Relaxed structures: Pm-3m RuAl(110) on Pm-3m BaZrO3(110)

2 cells of RuAl(110) on 1 of BaZrO3(110), with [1-10] along [001]; the film is strained by −0.4% and −0.4% in the plane and +0.5% along its normal. The learned potential PET-MAD placed the film on the substrate, for up to three pairs of terminations. DFT then relaxed up to 6 Å on each side of the interface, with the rest of the substrate held and the rest of the film rigid, and the same atoms of each slab alone.

The interface (12 Al, 7 Ba, 21 O, 12 Ru and 7 Zr atoms), relaxed in r2SCAN+rVV10:
59
Lattice="4.1947 0 0 0 5.9322 0 0 0 46.08" pbc="T T F"
O 2.1 4.788 7.077
O 0.003 2.798 8.018
Ba 0.002 0.053 8.071
Zr 2.099 3.191 8.143
O 2.098 1.334 9.465
O 2.096 4.259 9.791
Zr 2.097 0.036 11.075
Ba 0.001 2.973 11.121
O 0.001 5.914 11.073
O 2.097 1.483 12.573
O 2.097 4.449 12.573
Ba 0 0 14.056
O 0 2.966 14.056
Zr 2.097 2.966 14.056
O 2.097 1.483 15.539
O 2.097 4.449 15.539
O 0 0 17.022
Zr 2.097 0 17.022
Ba 0 2.966 17.022
O 2.097 1.483 18.505
O 2.097 4.449 18.505
Ba 0 0 19.988
O 0 2.966 19.988
Zr 2.097 2.966 19.988
O 2.097 1.483 21.471
O 2.097 4.449 21.471
O 0 0.015 22.897
Zr 2.098 5.916 22.94
Ba 0 2.951 22.973
O 2.098 4.346 24.353
O 2.098 1.421 24.529
Ba 0.001 5.899 25.714
O 0.001 2.897 25.976
Zr 2.098 2.979 25.992
O 2.097 4.83 27.121
Ru 0.004 2.395 28.236
Al 2.101 0.954 28.604
Ru 0.005 5.287 28.609
Al 2.102 3.846 28.706
Al 0.004 0.923 30.602
Al 0.004 3.831 30.645
Ru 2.101 5.367 30.629
Ru 2.101 2.376 30.657
Al 2.101 0.904 32.75
Ru 0.004 2.381 32.747
Al 2.101 3.867 32.746
Ru 0.004 5.354 32.752
Al 0.003 0.899 34.85
Al 0.003 3.865 34.85
Ru 2.102 2.383 34.864
Ru 2.102 5.349 34.864
Ru 0.004 2.382 36.942
Ru 0.004 5.348 36.942
Al 2.102 0.899 36.972
Al 2.102 3.865 36.972
Al 0.004 0.901 39.022
Al 0.004 3.867 39.022
Ru 2.1 2.384 39.054
Ru 2.1 5.35 39.054

The strained slab of Pm-3m RuAl(110) alone (12 Al and 12 Ru atoms), relaxed in r2SCAN+rVV10:
24
Lattice="4.1947 0 0 0 5.9322 0 0 0 24" pbc="T T F"
Ru 0.008 2.289 6.745
Ru 0.008 5.255 6.745
Al 2.105 0.806 6.764
Al 2.105 3.772 6.764
Al 0.007 0.806 8.839
Al 0.007 3.772 8.839
Ru 2.105 2.289 8.855
Ru 2.105 5.255 8.855
Al 2.104 0.806 10.949
Ru 0.007 2.289 10.941
Al 2.104 3.772 10.949
Ru 0.007 5.255 10.941
Al 0.005 0.806 13.045
Al 0.005 3.772 13.045
Ru 2.104 2.289 13.06
Ru 2.104 5.255 13.06
Ru 0.006 2.289 15.137
Ru 0.006 5.255 15.137
Al 2.104 0.806 15.168
Al 2.104 3.772 15.168
Al 0.006 0.807 17.217
Ru 2.103 2.29 17.249
Al 0.006 3.773 17.217
Ru 2.103 5.256 17.249
